Relaxed crystal structures

Mn2NH (R-3m), relaxed in r2SCAN:
{"group": "R-3m", "cell": {"a": 2.926, "c": 14.096}, "sites": [["Mn", "6c", 0, 0, 0.2523], ["N", "3a", 0, 0, 0], ["H", "3b", 0, 0, 0.5]]}

Mn2NSe (I-42d), relaxed in r2SCAN:
{"group": "I-42d", "cell": {"a": 5.078, "c": 10.225}, "sites": [["Mn", "8d", 0.1524, 0.25, 0.125], ["N", "4a", 0, 0, 0], ["Se", "4b", 0, 0, 0.5]]}

Mn2HTe (P21), relaxed in r2SCAN:
{"group": "P2_1", "cell": {"a": 4.16, "b": 4.192, "c": 8.929, "beta": 103.39}, "sites": [["Mn", "2a", 0.0393, 0, 0.1181], ["Mn", "2a", 0.4348, 0.9949, 0.88], ["H", "2a", 0.2852, 0.7699, 0.0151], ["Te", "2a", 0.1549, 0.4923, 0.3209]]}

Mn2BiTe (P4/nmm), relaxed in r2SCAN:
{"group": "P4/nmm", "origin": 2, "cell": {"a": 4.109, "c": 13.771}, "sites": [["Mn", "4f", 0.75, 0.25, 0.2546], ["Bi", "2c", 0.25, 0.25, 0.1082], ["Te", "2c", 0.25, 0.25, 0.6173]]}

Mn2BiTe (I4/mmm), relaxed in r2SCAN:
{"group": "I4/mmm", "cell": {"a": 4.5, "c": 24.745}, "sites": [["Mn", "8g", 0, 0.5, 0.1263], ["Bi", "4e", 0, 0, 0.0605], ["Te", "4e", 0, 0, 0.3106]]}

YMn2H (C2/m), relaxed in r2SCAN:
{"group": "C2/m", "cell": {"a": 9.541, "b": 5.703, "c": 5.604, "beta": 124.18}, "sites": [["Y", "4i", 0.1269, 0, 0.3778], ["Mn", "4e", 0.25, 0.25, 0], ["Mn", "2d", 0, 0.5, 0.5], ["Mn", "2b", 0, 0.5, 0], ["H", "4i", 0.1385, 0, 0.9932]]}

YMn2H (C2), relaxed in r2SCAN:
{"group": "C2", "cell": {"a": 7.877, "b": 7.875, "c": 5.577, "beta": 134.43}, "sites": [["Y", "2a", 0, 0, 0], ["Y", "2b", 0, 0.2511, 0.5], ["Mn", "4c", 0.014, 0.6236, 0.7636], ["Mn", "4c", 0.2443, 0.8645, 0.7558], ["H", "4c", 0.1856, 0.4498, 0.4612]]}

YMn2H (C2/m), relaxed in PBEsol:
{"group": "C2/m", "cell": {"a": 8.894, "b": 5.294, "c": 5.048, "beta": 121.21}, "sites": [["Y", "4i", 0.1356, 0, 0.3936], ["Mn", "4e", 0.25, 0.25, 0], ["Mn", "2d", 0, 0.5, 0.5], ["Mn", "2b", 0, 0.5, 0], ["H", "4i", 0.1306, 0, 0.9587]]}

Mn2NH (I-42d), relaxed in r2SCAN:
{"group": "I-42d", "cell": {"a": 4.452, "c": 8.571}, "sites": [["Mn", "8d", 0.2526, 0.25, 0.125], ["N", "4a", 0, 0, 0], ["H", "4b", 0, 0, 0.5]]}

Mn2NSe (Cmcm), relaxed in r2SCAN:
{"group": "Cmcm", "cell": {"a": 3.791, "b": 17.01, "c": 4.113}, "sites": [["Mn", "4c", 0, 0.9149, 0.25], ["Mn", "4c", 0, 0.5641, 0.25], ["Se", "4c", 0, 0.1665, 0.25], ["N", "4c", 0, 0.4473, 0.25]]}

Mn2NTe (Cmcm), relaxed in r2SCAN:
{"group": "Cmcm", "cell": {"a": 3.841, "b": 18.615, "c": 4.128}, "sites": [["Mn", "4c", 0, 0.9278, 0.25], ["Mn", "4c", 0, 0.5583, 0.25], ["Te", "4c", 0, 0.1649, 0.25], ["N", "4c", 0, 0.4524, 0.25]]}

Mn2NTe (P4/nmm), relaxed in r2SCAN:
{"group": "P4/nmm", "origin": 2, "cell": {"a": 4.136, "c": 17.533}, "sites": [["Mn", "2c", 0.25, 0.25, 0.0025], ["Mn", "4f", 0.75, 0.25, 0.1183], ["Mn", "2b", 0.75, 0.25, 0.5], ["N", "2a", 0.75, 0.25, 0], ["N", "2c", 0.25, 0.25, 0.1153], ["Te", "2c", 0.25, 0.25, 0.7777], ["Te", "2c", 0.25, 0.25, 0.4013]]}

Mn2HS (Cmcm), relaxed in r2SCAN:
{"group": "Cmcm", "cell": {"a": 3.822, "b": 14.521, "c": 4.067}, "sites": [["Mn", "4c", 0, 0.9201, 0.25], ["Mn", "4c", 0, 0.5628, 0.25], ["S", "4c", 0, 0.1606, 0.25], ["H", "4c", 0, 0.4422, 0.25]]}
